Relaxed surfaces of Mn2Sb2O7 (P31)

Miller indices refer to the conventional cell with roughly a = 7.2 Å, c = 17.4 Å. A slab's termination, or an adsorbate's site, needn't be the most stable one. Unless it was free, the lattice is the bulk crystal's, which may come from another functional.

A (10-11) slab (24 Mn, 84 O and 24 Sb atoms, net moment 2 μB), relaxed in r2SCAN+U with the first 56 atoms held:
132
Lattice="7.2464 0 0 3.6232 18.492 0 0 0 25.7308" pbc="T T F"
O 2.447 7.161 10.714
O 3.956 12.081 10.667
O 8.238 12.071 10.733
O 7.53 5.867 10.843
O 4.433 18.206 10.774
Mn 2.285 4.732 11.007
O 4.538 5.706 10.994
Sb 2.48 10.829 11.087
Sb 4.216 1.469 11.235
Sb 4.261 7.647 11.198
Sb 7.902 7.749 11.227
Sb 7.812 13.921 11.205
Sb 5.881 16.938 11.239
Sb 6.132 4.572 11.345
O 3.976 9.571 11.333
Mn 0.899 1.603 11.406
Mn 5.777 10.976 11.354
Mn 3.952 13.919 11.437
Mn 9.924 17.075 11.497
O 8.247 9.622 11.613
O 7.403 15.756 11.694
O 7.706 3.481 11.803
O 6.068 8.048 11.845
O 4.399 15.793 11.849
O 4.814 3.21 11.88
O 6.293 13.149 12.201
O 5.615 0.562 12.265
O 9.144 13.925 12.64
O 2.904 1.58 12.688
O 2.658 11.13 13.043
O 3.915 7.553 13.142
O 2.531 4.944 13.181
O 8.164 7.401 13.163
O 5.971 17.358 13.162
O 6.104 4.973 13.283
O 5.668 10.957 13.598
O 0.592 1.06 13.654
O 4.177 13.504 13.732
O 9.918 17.054 13.785
Mn 7.904 3.868 13.935
Mn 6.019 6.864 13.909
Mn 4.31 3.853 14.013
Sb 9.639 12.753 14.131
Sb 2.402 0.498 14.241
Sb 6.02 0.508 14.227
Sb 2.455 6.685 14.192
Sb 6.017 12.859 14.162
Mn 4.503 15.91 14.195
Mn 4.082 9.669 14.408
Mn 7.535 9.878 14.362
Mn 8.03 16.027 14.44
O 7.834 12.084 14.499
O 6.34 14.748 14.646
O 5.698 2.397 14.71
O 7.823 18.382 14.783
O 6.011 8.479 15.035
O 5.783 1.076 7.11
O 6.2 7.153 7.294
O 2.447 7.331 7.401
O 4.389 9.612 7.438
O 7.775 9.741 7.352
O 5.884 12.913 7.572
O 4.094 15.014 7.57
O 7.597 15.603 7.596
O 4.137 3.319 7.732
Mn 4.265 6.633 7.716
Mn 2.41 9.152 7.829
O 2.656 0.793 7.94
O 9.184 13.231 7.874
Mn 8.034 6.314 8.124
Sb 6.151 8.924 8.22
Sb 5.927 14.737 8.198
Sb 9.471 15.061 8.247
Mn 8.082 18.241 8.175
Sb 5.88 2.535 8.299
Sb 2.398 2.674 8.387
Mn 4.372 11.602 8.446
Mn 7.754 11.756 8.358
O 9.724 16.996 8.516
O 1.847 4.513 8.597
Mn 4.359 18.181 8.584
O 0.535 1.998 8.667
O 2.44 10.597 9.08
O 4.787 7.847 9.345
O 7.623 8.071 9.334
O 6.106 10.581 9.316
O 5.606 16.444 9.252
O 6.122 4.135 9.36
O 5.367 1.321 9.701
O 6.449 13.913 9.843
O 9.384 14.796 10.198
O 2.765 2.535 10.301
O 7.231 18.217 10.566
O 4.05 5.822 15.147
O 2.449 8.427 15.15
O 2.429 2.22 15.259
O 9.26 14.259 15.262
O 1.119 5.663 15.373
O 3.251 11.538 15.46
O 5.457 17.843 15.664
O 5.641 12.679 16.08
O 3.828 15.879 16.132
O 6.524 0.315 16.195
O 8.02 16.05 16.519
O 7.367 10.272 16.587
O 6.03 4.656 16.724
Mn 5.708 2.387 16.833
Mn 6.188 14.799 16.943
Sb 4.344 5.519 17.049
Sb 6.139 8.745 16.961
O 4.47 9.79 16.963
Mn 2.143 9.231 17.091
Sb 9.55 14.958 17.112
Sb 2.412 2.174 17.229
Sb 4.174 11.858 17.245
Sb 4.188 17.546 17.195
O 3.805 3.624 17.271
O 0.989 3.445 17.4
Sb 8.006 5.528 17.417
O 7.78 7.926 17.541
Mn 7.449 17.663 17.528
O 4.013 1.158 17.588
O 5.156 7.203 17.62
Mn 7.632 11.908 17.634
O 3.694 13.708 17.733
O 2.702 6.109 17.784
O 8.007 13.775 17.775
O 2.336 11.196 17.894
O 1.23 0.795 17.987
O 5.712 16.606 17.975
O 9.95 16.647 18.251
O 5.796 11.769 18.39

A (10-11) slab (24 Mn, 84 O and 24 Sb atoms, net moment 2.8 μB), relaxed in r2SCAN+U with the first 56 atoms held:
132
Lattice="7.2464 0 0 3.6232 18.492 0 0 0 26.0387" pbc="T T F"
O 7.296 1.814 10.954
O 7.579 14.211 11.023
O 4.433 1.844 11.13
O 6.07 9.291 11.07
O 4.615 14.2 11.088
O 3.907 7.997 11.198
O 8.161 7.835 11.349
Mn 5.908 6.861 11.363
Sb 6.104 12.959 11.443
Sb 5.881 0.576 11.594
Sb 7.839 3.599 11.591
Sb 7.885 9.777 11.554
Sb 4.279 9.879 11.583
Sb 4.189 16.051 11.561
Sb 2.509 6.702 11.7
O 7.599 11.701 11.689
Mn 9.4 13.106 11.709
Mn 4.522 3.733 11.761
Mn 7.575 16.049 11.793
Mn 2.678 0.713 11.853
O 4.624 11.751 11.968
O 3.78 17.886 12.049
O 1.191 5.34 12.236
O 4.083 5.611 12.159
O 2.445 10.178 12.2
O 8.022 17.922 12.204
O 1.991 2.692 12.62
O 9.917 15.279 12.557
O 6.527 3.709 13.043
O 5.521 16.055 12.996
O 6.282 13.26 13.399
O 5.971 0.996 13.518
O 6.154 7.073 13.537
O 4.541 9.531 13.518
O 7.539 9.683 13.498
O 2.481 7.103 13.639
O 4.215 3.19 14.01
O 9.291 13.087 13.953
O 2.671 0.691 14.141
O 7.8 15.634 14.088
Mn 4.28 5.997 14.291
Mn 2.396 8.994 14.264
Mn 7.933 5.983 14.369
Sb 6.078 8.814 14.548
Sb 6.016 14.882 14.487
Sb 9.641 14.989 14.518
Sb 2.397 2.638 14.582
Sb 6.025 2.628 14.596
Mn 8.126 18.039 14.55
Mn 3.912 12.007 14.718
Mn 7.705 11.798 14.764
Mn 4.406 18.157 14.796
O 4.211 14.213 14.855
O 9.963 16.878 15.001
O 0.576 2.02 15.138
O 2.075 4.526 15.066
O 3.417 6.187 7.452
O 2.551 3.098 7.657
O 8.193 11.684 7.684
O 4.044 11.75 7.666
O 2.681 8.945 7.838
O 5.533 9.19 7.815
O 3.911 17.617 7.941
Mn 4.279 7.837 8.041
O 9.458 14.963 8.01
O 7.654 17.066 7.958
O 7.868 5.48 8.085
O 6.321 2.981 8.264
O 5.478 15.286 8.299
Sb 2.523 4.823 8.511
Sb 2.474 10.884 8.549
Mn 5.607 10.894 8.456
Mn 0.94 2.025 8.584
Sb 9.488 16.814 8.589
Sb 5.778 17.131 8.611
Mn 8.001 13.472 8.725
Mn 4.041 13.8 8.692
Sb 6.111 4.825 8.776
Mn 8.393 7.823 8.751
O 2.399 0.568 8.916
Mn 4.181 1.963 8.881
O 5.69 6.726 9.018
O 4.268 4.233 9.357
O 6.049 12.529 9.476
O 5.567 0.047 9.637
O 8.342 9.82 9.656
O 3.99 10.301 9.743
O 9.691 12.607 9.696
O 2.346 6.346 9.805
O 1.7 3.595 10.005
O 10.028 16.036 10.256
O 5.757 16.891 10.58
O 6.423 4.702 10.706
O 2.528 10.552 15.477
O 5.731 16.57 15.46
O 6.109 4.411 15.589
O 7.651 7.939 15.599
O 6.113 10.44 15.591
O 4.686 7.816 15.664
O 5.156 1.482 15.892
O 6.487 14.078 16.186
O 9.245 14.766 16.523
O 2.617 2.472 16.625
O 8.099 12.057 16.663
O 4.101 12.171 16.824
O 7.949 17.607 16.878
O 5.284 18.434 17.085
Mn 2.194 4.56 17.161
Mn 9.942 16.824 17.201
Sb 6.226 16.757 17.323
Mn 0.957 1.626 17.383
Sb 2.5 11.148 17.376
Sb 6.19 4.58 17.542
O 2.527 7.211 17.491
Sb 7.954 7.956 17.526
Sb 4.384 7.88 17.599
Mn 5.887 11.02 17.577
O 7.609 5.948 17.658
Sb 7.864 13.73 17.668
Mn 4.608 13.896 17.743
Sb 4.732 1.302 17.823
O 4.75 5.901 17.757
O 7.758 3.426 17.861
O 4.529 15.937 17.887
O 6.625 0.697 17.969
O 3.96 9.828 17.982
O 8.439 9.794 18.032
O 4.965 3.289 18.216
O 6.184 8.433 18.208
O 7.314 15.5 18.422
O 6.312 12.858 18.495
O 9.414 12.822 18.614

A (10-10) slab (24 Mn, 84 O and 24 Sb atoms), relaxed in r2SCAN+U with the first 49 atoms held:
132
Lattice="7.2464 0 0 0 17.3945 0 0 0 26.8241" pbc="T T F"
O 2.075 7.776 11.199
Sb 2.48 14.479 11.205
Sb 2.397 5.836 11.385
Sb 6.025 5.831 11.402
Mn 5.777 14.708 11.406
O 6.293 17.039 11.465
O 1.898 0.523 11.615
O 2.671 3.855 11.631
O 6.088 7.723 11.837
O 3.976 13.379 11.863
O 0.576 5.443 12.118
O 2.447 10.902 12.099
O 1.001 13.521 12.109
Mn 4.503 2.918 12.404
Sb 4.261 11.523 12.389
Sb 0.655 11.629 12.382
Mn 0.783 3.111 12.595
O 0.284 9.728 12.659
O 4.177 0.498 12.785
O 4.538 9.628 12.856
O 6.068 12.12 12.861
O 2.658 15.426 12.943
O 5.374 5.104 13.094
O 6.34 1.978 13.222
Mn 2.285 8.716 13.199
O 2.777 6.296 13.291
Sb 6.017 0.038 13.408
Sb 2.393 17.321 13.416
O 5.668 15.452 13.523
Sb 6.132 8.681 13.571
O 2.08 1.783 13.926
O 0.588 16.817 13.989
O 3.915 12.095 14.25
O 0.918 11.959 14.321
O 0.46 7.81 14.372
O 3.673 3.83 14.527
Sb 4.216 5.725 14.521
O 4.814 7.581 14.537
Mn 0.899 5.908 14.636
Mn 0.289 14.695 14.608
O 0.81 3.917 14.682
Mn 4.082 14.514 14.723
O 3.049 16.701 15.132
O 2.531 9.653 15.172
Mn 6.019 11.706 15.205
O 5.737 0.363 15.345
O 6.104 9.716 15.258
Sb 2.455 11.634 15.532
Sb 2.257 2.882 15.55
Sb 5.949 17.204 7.054
Sb 2.492 8.696 7.313
O 4.422 16.097 7.305
O 1.642 15.029 7.407
O 5.355 1.368 8.039
Sb 0.53 5.749 8.134
O 4.447 12.017 8.099
O 0.536 12.448 8.111
O 7.137 3.805 8.231
O 3.978 7.798 8.213
O 1.134 7.82 8.375
Mn 3.094 15.392 8.399
O 4.274 3.9 8.592
Mn 4.288 5.885 8.634
Mn 2.645 11.961 8.599
Mn 0.362 14.363 8.575
O 2.528 10.08 8.734
O 6.871 16.465 8.694
O 6.299 9.822 8.841
O 2.404 0.098 9.191
Sb 5.803 2.843 9.231
Sb 6.142 11.73 9.172
O 2.575 13.714 9.396
O 1.968 5.277 9.46
O 6.409 6.267 9.478
Mn 2.6 3.14 9.622
Mn 4.558 9.11 9.714
O 6.177 13.663 9.676
O 0.207 1.845 9.958
Mn 0.76 9.082 10.052
Sb 0.628 17.371 10.176
O 4.304 1.976 10.405
O 3.894 15.683 10.415
Mn 3.833 0.19 10.508
O 0.39 11.293 10.49
O 0.973 15.449 10.459
O 4.752 11.072 10.553
O 4.207 6.092 10.713
O 5.996 3.867 10.957
Mn 6.407 2.658 15.348
O 2.81 6.261 15.728
O 6.05 13.686 15.805
O 5.604 5.293 15.9
O 2.52 13.555 15.925
Mn 0.789 8.754 16.26
Mn 4.042 8.803 16.284
O 0.743 1.788 16.371
O 3.756 1.996 16.366
O 0.444 15.662 16.521
Sb 4.2 0.104 16.615
O 1.178 10.946 16.842
O 3.93 11.105 16.753
O 4.548 15.576 16.84
O 0.555 6.536 16.881
O 2.226 4.09 17.087
O 5.398 8.069 17.365
Mn 2.223 14.973 17.408
Mn 0.016 0.24 17.529
O 2.644 8.089 17.498
Sb 6.235 14.664 17.548
Sb 2.426 6.093 17.644
Sb 6.065 6.062 17.742
O 6.185 11.588 17.728
O 5.433 1.017 17.852
O 2.667 17.195 17.933
Mn 4.682 3.119 18.214
O 6.539 4.174 18.286
O 4.231 5.549 18.277
O 0.564 13.63 18.367
Sb 4.395 11.771 18.515
Sb 0.717 11.65 18.563
O 4.801 13.677 18.633
O 6.632 16.231 18.674
Mn 1.136 3.531 18.796
O 0.68 1.593 19.083
Mn 6.014 8.906 19.081
O 2.558 12.077 19.118
O 1.612 5.287 19.204
O 3.008 2.662 19.3
O 6.574 7.161 19.303
O 0.35 10.042 19.513
O 4.705 10.195 19.518
Sb 2.387 0.856 19.688

A (11-20) slab (36 Mn, 126 O and 36 Sb atoms), relaxed in r2SCAN+U with the first 69 atoms held:
198
Lattice="12.5512 0 0 0 17.3945 0 0 0 25.0029" pbc="T T F"
O 2.439 16.701 10.616
O 10.194 12.12 10.763
O 10.61 1.978 10.94
O 2.011 9.653 10.91
O 7.884 13.379 10.945
O 12.288 16.817 10.857
Mn 4.128 8.91 11.019
O 0.188 11.959 10.979
Mn 8.61 2.918 11.15
Sb 6.259 14.479 11.123
O 4.593 15.526 11.213
Sb 4.132 0.033 11.267
Sb 10.424 0.038 11.262
O 3.696 1.925 11.33
O 0.276 3.917 11.346
O 9.71 5.104 11.312
Sb 6.277 5.836 11.32
Mn 0.329 5.908 11.261
O 2.672 6.321 11.31
O 5.905 7.776 11.32
O 12.369 7.81 11.253
Sb 10.604 8.681 11.346
Sb 8.394 11.523 11.258
Sb 2.125 11.634 11.259
Sb 1.963 2.882 11.374
O 6.637 3.855 11.396
O 8.867 9.628 11.524
O 4.069 11.241 11.535
Mn 12.338 14.695 11.543
O 10.179 15.452 11.536
O 8.519 0.498 11.643
O 2.311 13.575 11.582
O 5.96 0.523 11.769
O 6.677 10.902 11.914
O 7.282 15.426 12.538
O 5.43 13.521 12.645
O 2.875 3.93 12.772
O 7.559 6.296 12.78
O 9.946 7.581 12.841
Mn 0.925 8.897 12.777
O 11.424 9.716 12.821
Mn 11.324 11.706 12.817
O 1.161 2.012 12.948
O 5.067 5.443 12.865
Mn 7.087 8.716 12.947
O 9.024 12.095 13.042
O 11.15 0.363 13.08
Mn 11.839 3.099 13.146
Sb 9.42 5.725 13.126
Sb 3.152 5.831 13.144
O 1.545 11.019 13.076
Sb 5.267 11.629 13.054
O 3.416 17.039 13.065
Sb 7.289 17.321 13.081
Mn 5.484 3.111 13.175
O 11.572 13.608 13.264
Mn 2.939 14.708 13.272
O 0.851 15.514 13.298
Mn 0.898 0.11 13.387
O 8.953 3.83 13.403
O 1.213 6.161 13.406
Mn 9.405 14.514 13.368
O 11.27 5.221 13.532
O 3.425 7.723 13.489
O 5.084 9.728 13.48
O 7.273 1.783 13.679
O 8.715 16.701 14.24
O 3.919 12.12 14.386
O 6.012 16.817 14.48
O 9.515 1.258 6.86
O 3.845 11.571 6.917
O 1.352 13.041 6.941
O 6.777 11.375 7.023
O 5.876 16.886 7.206
Sb 12.547 14.427 7.413
Sb 8.199 3.055 7.483
Sb 4.169 8.718 7.517
O 4.275 2.243 7.616
Sb 0.079 5.849 7.621
O 8.68 9.658 7.617
O 6.717 4.424 7.674
O 3.178 4.899 7.671
O 9.011 6.322 7.675
O 6.457 7.925 7.656
Sb 2.143 11.475 7.716
Sb 8.507 11.733 7.733
O 10.418 15.432 7.664
Sb 4.194 0.302 7.809
Mn 7.052 6.218 7.842
O 10.439 11.678 7.773
Sb 10.379 17.295 7.755
Mn 2.45 3.129 7.899
O 12.051 7.762 7.862
O 2.358 9.525 7.899
O 2.265 0.703 8.001
O 0.711 3.623 7.989
Mn 10.222 8.453 7.982
O 8.341 13.582 8.045
O 3.871 15.692 8.115
O 12.113 0.558 8.212
O 0.391 10.876 8.338
Mn 5.259 11.951 8.311
Mn 5.711 15.313 8.28
Mn 6.993 9.488 8.434
O 7.188 2.049 8.835
O 1.114 15.466 8.756
O 5.149 9.851 8.869
O 9.209 3.735 9.095
O 11.388 5.233 9.11
O 3.728 7.606 9.109
O 11.844 13.616 9.101
Mn 5.567 3.355 9.194
O 1.269 6.346 9.165
Mn 0.773 8.729 9.262
Sb 3.141 5.763 9.429
Sb 11.553 11.687 9.405
O 2.663 12.26 9.41
O 5.33 13.762 9.415
Sb 1.023 17.324 9.394
O 4.973 0.386 9.547
Mn 11.873 3.101 9.534
Sb 9.494 5.69 9.471
O 7.712 11.105 9.454
Mn 9.198 14.689 9.524
O 9.509 17.183 9.468
O 7.085 15.64 9.673
Mn 7.23 0.318 9.812
O 5.008 5.299 9.836
O 7.562 6.03 9.812
O 11.194 9.777 9.789
Mn 3.014 14.513 9.788
O 2.742 3.849 9.896
O 9.859 7.569 9.909
O 1.002 1.733 10.108
O 8.461 9.6 14.321
O 4.313 2.094 14.58
Mn 2.313 2.979 14.565
Mn 10.368 8.85 14.565
O 1.68 13.42 14.626
O 12.129 7.915 14.685
O 6.469 11.935 14.652
O 8.732 6.219 14.824
Sb 12.499 14.398 14.8
Sb 4.171 0.166 14.93
O 3.226 4.98 14.93
Sb 8.453 11.544 14.944
Sb 10.426 0.134 14.964
O 9.989 1.999 14.995
O 6.566 3.988 14.994
Sb 0.023 5.948 14.963
Sb 4.395 8.693 15.046
Sb 2.157 11.534 14.967
Sb 8.286 3.047 15.081
O 0.485 3.974 15.139
O 6.156 7.83 15.053
O 10.437 11.049 15.143
O 10.728 15.509 15.064
O 3.885 15.556 15.143
O 2.551 9.546 15.166
O 8.737 13.582 15.184
O 2.302 0.639 15.365
O 12.284 0.39 15.464
O 0.485 10.821 15.647
Mn 5.696 15.063 15.581
Mn 6.368 5.924 15.876
Mn 0.824 8.891 16.135
Mn 8.985 15.208 16.073
O 1.392 6.754 16.186
O 9.759 8.14 16.199
Mn 4.945 11.9 16.244
O 11.845 13.241 16.182
O 0.876 15.434 16.171
Mn 7.682 8.87 16.315
O 5.015 10.066 16.295
Mn 5.42 2.905 16.411
Mn 7.209 0.122 16.527
O 7.424 1.945 16.505
O 9.047 4.199 16.498
O 11.35 5.724 16.526
O 5.238 0.505 16.592
Sb 9.457 6.165 16.551
O 3.943 7.449 16.571
O 5.055 13.754 16.615
O 7.213 15.562 16.594
O 9.26 17.048 16.619
Sb 3.135 5.707 16.714
O 8.023 10.91 16.678
O 2.98 12.136 16.678
Mn 2.869 14.445 16.79
Sb 1.227 17.263 16.837
Sb 11.448 11.334 16.859
O 4.869 4.846 17.011
Mn 0.617 3.279 17.097
O 7.798 6.717 17.311
O 12.097 9.309 17.264
O 2.106 4.453 17.669
O 0.79 1.434 17.786
O 2.585 16.322 17.755

A (10-13) slab (36 Mn, 126 O and 36 Sb atoms, net moment 2 μB), relaxed in r2SCAN+U with the first 72 atoms held:
198
Lattice="7.2464 0 0 3.6232 25.6324 0 0 0 27.097" pbc="T T F"
O 3.956 5.091 11.339
Mn 5.777 3.794 11.44
O 0.992 5.052 11.392
Mn 8.145 16.473 11.427
O 4.541 25.42 11.399
O 7.539 25.564 11.45
O 2.348 13.235 11.726
O 5.615 15.154 11.71
O 2.717 10.235 11.84
Mn 9.643 24.599 11.813
Mn 8.126 11.474 11.975
Sb 6.078 24.31 11.982
O 2.114 7.579 12.094
O 6.294 12.678 12.138
O 5.703 9.586 12.174
Mn 4.406 11.465 12.247
O 4.667 22.95 12.401
Mn 9.531 19.434 12.514
O 7.623 23.154 12.515
O 2.904 15.862 12.554
O 4.814 17.681 12.588
O 7.706 17.957 12.645
Sb 7.812 6.477 12.664
Sb 6.132 19.137 12.74
Mn 3.952 6.368 12.869
O 7.53 20.518 12.891
O 2.658 3.153 13.01
O 4.538 20.305 12.951
O 6.293 5.333 13.192
O 7.838 14.956 13.173
O 5.668 2.744 13.423
Sb 2.402 14.187 13.435
Sb 6.02 14.202 13.427
O 9.693 21.726 13.374
Mn 4.082 1.227 13.548
Mn 0.289 1.433 13.604
O 4.2 13.398 13.635
O 9.634 25.514 13.557
O 6.078 25.353 13.66
O 1.898 5.819 13.939
O 7.403 7.88 13.943
O 8.998 12.45 14.049
Sb 4.261 21.934 14.027
O 4.399 7.841 14.098
Sb 5.881 9.139 14.084
O 7.296 10.533 14.085
Sb 7.902 22.011 14.1
O 4.433 10.479 14.255
Mn 2.678 9.141 14.376
O 9.777 18.621 14.542
O 6.104 18.6 14.646
O 0.588 3.328 14.742
Sb 2.393 4.091 14.723
O 4.177 4.942 14.715
O 5.698 15.656 14.726
Mn 7.904 17.318 14.715
Sb 6.017 4.172 14.8
Mn 4.31 17.269 14.778
O 6.068 21.992 14.785
O 3.976 23.579 15.033
O 6.401 13.115 15.058
O 2.465 15.151 15.12
O 8.247 23.495 15.304
O 3.049 2.409 15.432
Sb 9.727 24.809 15.394
Sb 7.839 11.824 15.473
O 0.332 0.481 15.598
O 4.615 0.442 15.651
Mn 4.522 11.864 15.686
O 8.164 20.811 15.657
O 3.915 20.955 15.709
Mn 5.777 24.817 15.698
O 7.27 4.281 6.814
O 5.184 18.007 7.529
Mn 1.76 3.559 7.584
O 4.321 4.701 7.649
O 9.671 19.898 7.569
Mn 4.122 20.583 7.693
O 3.902 22.469 7.799
Sb 5.885 3.639 7.939
O 9.107 14.403 7.94
O 4.797 2.027 8.097
O 6.251 15.45 8.125
O 6.004 20.588 8.112
Sb 4.135 11.178 8.161
Mn 8.168 16.006 8.226
Mn 4.591 16.347 8.157
O 2.685 17.04 8.174
O 0.321 2.213 8.326
O 8.158 22.518 8.35
O 6.07 12.299 8.356
Mn 6.484 23.866 8.481
Sb 9.769 23.55 8.623
O 3.919 24.928 8.626
O 8.34 24.971 8.672
O 6.445 7.33 8.918
O 2.761 9.917 8.929
O 7.726 17.984 8.906
O 2.505 0.56 9.065
Mn 7.123 11.068 9.107
Sb 5.964 18.901 9.086
Mn 3.809 5.997 9.223
O 5.51 10.05 9.21
Sb 9.556 18.777 9.161
O 2.131 4.529 9.279
Mn 7.697 6.004 9.444
O 1.91 7.198 9.4
O 4.096 19.68 9.473
O 6.349 4.539 9.591
O 3.795 12.536 9.554
Sb 0.666 0.922 9.739
Sb 4.322 0.968 9.69
Mn 6.131 13.953 9.721
Sb 2.276 13.744 9.77
O 3.81 15.153 9.774
O 8.241 12.272 9.857
O 5.438 17.24 10.002
O 8.068 15.026 10.136
O 6.115 23.117 10.336
O 4.159 7.881 10.414
Sb 5.979 8.537 10.403
O 7.721 9.572 10.363
Mn 7.848 21.736 10.412
O 6.094 0.939 10.533
Sb 2.391 8.812 10.491
O 8.999 20.073 10.512
O 9.919 22.979 10.465
Mn 4.467 21.686 10.649
O 4.01 2.618 10.679
O 2.687 17.669 10.815
O 6.219 19.824 10.838
O 1.1 2.375 11.023
Sb 2.46 3.788 11.109
Sb 4.217 16.431 11.252
O 6.512 6.996 11.392
O 2.023 10.544 15.931
O 5.836 8.652 16.033
O 6.349 5.622 16.127
Mn 4.489 6.988 16.115
Mn 6.037 20.035 16.066
Sb 9.698 19.725 16.233
O 2.17 5.074 16.42
O 5.675 3.034 16.478
O 2.711 8.066 16.451
Mn 8.045 6.989 16.624
O 6.499 11.192 16.717
O 4.043 13.422 16.703
Mn 5.912 14.632 16.812
O 8.209 18.451 16.777
O 4.041 18.636 16.81
O 8.331 13.123 16.877
Sb 4.136 1.812 16.997
Sb 2.495 14.538 17.073
O 3.877 16.018 17.095
O 9.999 24.035 17.159
O 8.157 15.757 17.26
Mn 0.387 1.56 17.37
O 2.597 0.642 17.521
O 4.182 10.419 17.599
Mn 4.137 22.305 17.636
O 5.689 23.668 17.602
O 7.792 8.778 17.735
Sb 2.344 9.618 17.718
Sb 6.004 9.586 17.801
O 6.024 20.832 17.909
O 9.685 20.854 17.872
Mn 6.412 4.595 17.969
Mn 7.769 22.146 18.003
O 6.053 16.792 18.058
O 5.412 0.979 18.256
O 3.607 3.201 18.272
O 0.762 3.26 18.341
Sb 2.197 4.57 18.276
Sb 7.916 17.346 18.347
Sb 4.208 17.444 18.335
O 5.311 7.836 18.439
O 6.083 13.422 18.549
O 8.018 5.85 18.551
Mn 7.445 12.2 18.586
O 1.827 11.202 18.683
Mn 4.176 12.597 18.717
O 3.677 5.713 18.875
O 2.716 14.068 18.902
O 7.92 24.054 18.936
Sb 9.682 24.787 18.88
O 0.415 0.191 19.043
O 9.682 17.342 19.144
Sb 5.987 24.948 19.069
O 6.311 10.772 19.294
O 2.742 8.608 19.358
O 10.463 23.164 19.574
O 7.42 18.606 19.709
O 4.686 18.716 19.652
Sb 6.145 20.146 19.733
Sb 4.088 7.383 19.903
O 7.754 21.234 19.984
Mn 9.941 21.19 20.004
O 4.743 21.125 20.533
